Relaxed point defects in ZnHf4N3 (P63/mmc)

Each is one defect in a periodic cell, named by the atoms that it adds and removes. Nearby atoms may have rearranged, and its site needn't be the most stable one. Unless it was free, the lattice is the bulk crystal's, which may come from another functional.

B in place of one N atom (BHf56N41Zn14), relaxed in r2SCAN:
112
Lattice="-8.0186 -2.7777 0 6.4149 -5.5555 0 0 0 24.2876" pbc="T T T"
N -1.601 -8.331 0.007
N -3.205 -5.555 0.007
N 0.001 -5.554 0.007
N 3.212 -5.553 0.009
N -4.81 -2.775 0.009
N -1.602 -2.778 0.009
N 1.606 -2.776 0.009
Hf -1.601 -6.48 1.355
Hf 1.605 -6.48 1.357
Hf -6.412 -3.702 1.357
Hf -3.204 -3.703 1.357
Hf 0.003 -3.702 1.357
Hf 3.21 -3.702 1.357
Hf -1.601 -0.924 1.357
N 0.001 -7.405 2.603
N -4.809 -4.628 2.603
N -1.601 -4.63 2.603
N 1.606 -4.629 2.603
N 4.815 -4.627 2.603
N -3.205 -1.85 2.601
N 0.002 -1.85 2.603
Hf -3.206 -5.554 3.87
Hf 0.003 -5.554 3.87
Hf 3.21 -5.554 3.866
Hf -8.016 -2.777 3.87
Hf -4.809 -2.776 3.866
Hf -1.602 -2.777 3.866
Hf 1.606 -2.776 3.868
Zn -1.601 -6.481 6.067
Zn 1.615 -6.484 6.065
Zn -6.407 -3.699 6.066
Zn -3.207 -3.693 6.065
Zn -0.004 -3.698 6.066
Zn 3.209 -3.71 6.066
Zn -1.609 -0.93 6.065
Hf -3.206 -5.553 8.263
Hf 0.004 -5.554 8.263
Hf 3.209 -5.554 8.262
Hf -4.809 -2.777 8.262
Hf -1.602 -2.776 8.262
Hf 1.606 -2.777 8.259
Hf 0.001 0 8.263
N -0.005 -7.407 9.535
N -4.808 -4.63 9.54
N -1.598 -4.634 9.535
N 1.604 -4.629 9.54
N 4.816 -4.623 9.535
N -3.205 -1.851 9.536
N 0.003 -1.849 9.54
Hf -1.602 -6.48 10.797
Hf 1.602 -6.485 10.776
Hf -6.411 -3.702 10.782
Hf -3.2 -3.704 10.776
Hf 0.001 -3.701 10.782
Hf 3.209 -3.705 10.782
Hf -1.603 -0.92 10.776
N 3.194 -5.561 12.119
N -3.221 -5.545 12.112
N 0.018 -5.545 12.112
N -4.795 -2.787 12.119
N -1.6 -2.76 12.119
N 1.606 -2.776 12.13
N 0.002 -0.017 12.112
Hf -0.014 -7.395 13.485
Hf -4.801 -4.631 13.483
Hf -1.603 -4.648 13.485
Hf 1.6 -4.634 13.483
Hf 4.832 -4.62 13.485
Hf -3.205 -1.85 13.47
Hf 0 -1.842 13.483
N 1.618 -6.48 14.732
N -6.409 -3.714 14.732
N -3.211 -3.692 14.731
N 0.011 -3.694 14.732
N 3.198 -3.7 14.732
N -1.607 -0.935 14.732
B -1.601 -6.48 14.82
Hf 3.221 -5.554 15.986
Hf -4.815 -2.767 15.985
Hf -1.607 -2.786 15.986
Hf 1.606 -2.776 16.002
Hf -3.252 -5.53 16.059
Hf 0.046 -5.525 16.059
Hf 0.006 -0.051 16.059
Zn 0.132 -7.446 18.236
Zn 4.72 -4.719 18.235
Zn 1.76 -4.568 18.233
Zn -4.936 -4.525 18.233
Zn -1.636 -4.498 18.236
Zn -0.025 -2.013 18.233
Zn -3.206 -1.853 18.218
Hf -3.212 -5.558 20.406
Hf 0.002 -5.546 20.405
Hf -8.01 -2.78 20.406
Hf 1.606 -2.776 20.449
Hf 3.203 -5.564 20.462
Hf -4.797 -2.777 20.463
Hf -1.607 -2.766 20.463
N -1.601 -6.48 21.682
N 1.591 -6.476 21.71
N -6.415 -3.7 21.708
N -3.201 -3.717 21.711
N 0.002 -3.707 21.708
N 3.213 -3.701 21.708
N -1.591 -0.914 21.71
Hf -0.002 -7.404 22.945
Hf -1.601 -4.632 22.945
Hf 4.817 -4.626 22.945
Hf -4.807 -4.628 22.954
Hf 1.605 -4.63 22.954
Hf -3.205 -1.85 22.957
Hf 0.001 -1.849 22.954
